Relaxed structures: P41212 SiO2(001) on Pca21 HfO2(100)

1 cell of SiO2(001) on 1 of HfO2(100), with [010] along [010]; the film is strained by +1.7% and +1.2% in the plane and −0.9% along its normal. The learned potential PET-MAD placed the film on the substrate, for up to three pairs of terminations. DFT then relaxed up to 6 Å on each side of the interface, with the rest of the substrate held and the rest of the film rigid, and the same atoms of each slab alone.

The strained slab of P41212 SiO2(001) alone (22 O and 11 Si atoms), relaxed in r2SCAN+rVV10:
33
Lattice="5.0147 0 0 0 5.0371 0 0 0 32" pbc="T T F"
O 0.024 3.624 6.837
Si 1.263 3.911 7.651
O 1.981 0.282 7.936
O 2.006 2.849 8.608
Si 1.765 1.341 9.133
O 0.266 1.105 9.682
O 2.768 1.094 10.371
Si 4.261 1.38 10.898
O 4.416 2.916 11.376
O 4.558 0.398 12.145
Si 4.751 3.903 12.61
O 1.271 3.695 13.064
O 3.779 3.579 13.858
Si 2.243 3.375 14.312
O 2.036 1.841 14.769
O 1.91 4.36 15.548
Si 1.711 0.858 16.008
O 0.176 1.069 16.461
O 2.683 1.182 17.255
Si 4.219 1.385 17.71
O 4.424 2.918 18.169
O 4.553 0.401 18.946
Si 4.751 3.903 19.407
O 1.271 3.695 19.861
O 3.777 3.607 20.663
Si 2.24 3.406 21.117
O 2.049 1.89 21.624
O 1.896 4.409 22.331
Si 1.745 0.894 22.85
O 0.237 1.168 23.364
O 2.79 1.096 24.068
Si 4.222 0.433 24.364
O 4.549 4.294 25.253

The interface (14 Hf, 50 O and 11 Si atoms), relaxed in r2SCAN+rVV10:
75
Lattice="5.0147 0 0 0 5.0371 0 0 0 50.4" pbc="T T F"
O 0.015 3.817 6.995
O 2.463 1.127 7.181
Hf 1.203 2.534 7.929
Hf 3.792 4.989 8.111
O 2.72 3.434 8.797
O 0.083 1.286 9.046
O 0.11 3.794 9.585
O 2.738 0.844 9.923
Hf 3.818 2.518 10.52
Hf 1.179 5.009 10.845
O 2.18 3.27 11.416
O 4.831 1.26 11.837
O 4.823 3.772 12.144
O 2.146 0.694 12.631
Hf 1.165 2.522 13.15
Hf 3.849 0.003 13.491
O 2.869 3.213 14.009
O 0.203 1.261 14.546
O 0.203 3.779 14.705
O 2.869 0.694 15.243
Hf 3.849 2.522 15.761
Hf 1.165 0.003 16.102
O 2.146 3.213 16.62
O 4.812 1.261 17.157
O 4.812 3.779 17.317
O 2.146 0.694 17.854
Hf 1.165 2.522 18.372
Hf 3.849 0.003 18.713
O 2.869 3.213 19.232
O 0.191 1.259 19.737
O 0.206 3.781 19.959
O 2.852 0.7 20.479
Hf 3.835 2.512 20.987
Hf 1.206 4.997 21.346
O 2.174 3.23 21.918
O 4.844 1.206 22.286
O 4.781 3.733 22.579
O 2.159 0.748 23.204
Hf 1.011 2.426 23.662
Hf 3.901 5.015 23.932
O 2.621 3.477 24.735
O 4.792 1.422 24.823
O 0.26 3.913 25.196
Si 1.668 4.016 25.956
O 2.123 0.48 26.37
O 1.841 3.016 27.218
Si 2.24 1.507 27.633
O 3.764 1.425 28.144
O 1.259 1.063 28.834
Si 4.746 0.991 29.346
O 4.493 4.502 29.802
O 4.497 1.981 30.6
Si 4.227 3.509 31.047
O 2.692 3.716 31.501
O 0.184 3.833 32.295
Si 1.721 4.036 32.748
O 1.927 0.533 33.206
O 2.053 3.051 33.984
Si 2.253 1.517 34.444
O 3.787 1.306 34.898
O 1.28 1.192 35.692
Si 4.759 0.989 36.147
O 4.555 4.493 36.606
O 4.425 1.974 37.383
Si 4.227 3.509 37.843
O 2.692 3.716 38.297
O 0.181 3.832 39.097
Si 1.722 4.023 39.547
O 1.933 0.517 40.016
O 2.027 3.035 40.786
Si 2.223 1.511 41.261
O 3.757 1.346 41.745
O 1.21 1.131 42.464
Si 4.768 0.486 42.646
O 4.432 4.255 43.397

The strained slab of P41212 SiO2(001) alone (22 O and 11 Si atoms), relaxed in r2SCAN+rVV10:
33
Lattice="5.0147 0 0 0 5.0371 0 0 0 32" pbc="T T F"
O 4.916 3.695 7.11
Si 1.207 4.025 7.797
O 1.853 0.444 7.977
O 2.097 3.003 8.654
Si 2.249 1.475 9.155
O 3.77 1.272 9.639
O 1.267 1.214 10.42
Si 4.751 0.991 10.883
O 4.578 4.49 11.351
O 4.425 1.974 12.122
Si 4.234 3.507 12.585
O 2.699 3.715 13.039
O 0.191 3.832 13.834
Si 1.727 4.035 14.287
O 1.934 0.532 14.744
O 2.06 3.05 15.523
Si 2.259 1.516 15.983
O 3.794 1.305 16.436
O 1.287 1.191 17.23
Si 4.765 0.988 17.686
O 4.561 4.492 18.145
O 4.431 1.973 18.921
Si 4.234 3.507 19.382
O 2.699 3.715 19.836
O 0.188 3.831 20.635
Si 1.728 4.022 21.086
O 1.939 0.516 21.555
O 2.033 3.034 22.324
Si 2.229 1.51 22.799
O 3.763 1.345 23.283
O 1.216 1.131 24.003
Si 4.774 0.485 24.184
O 4.438 4.254 24.936
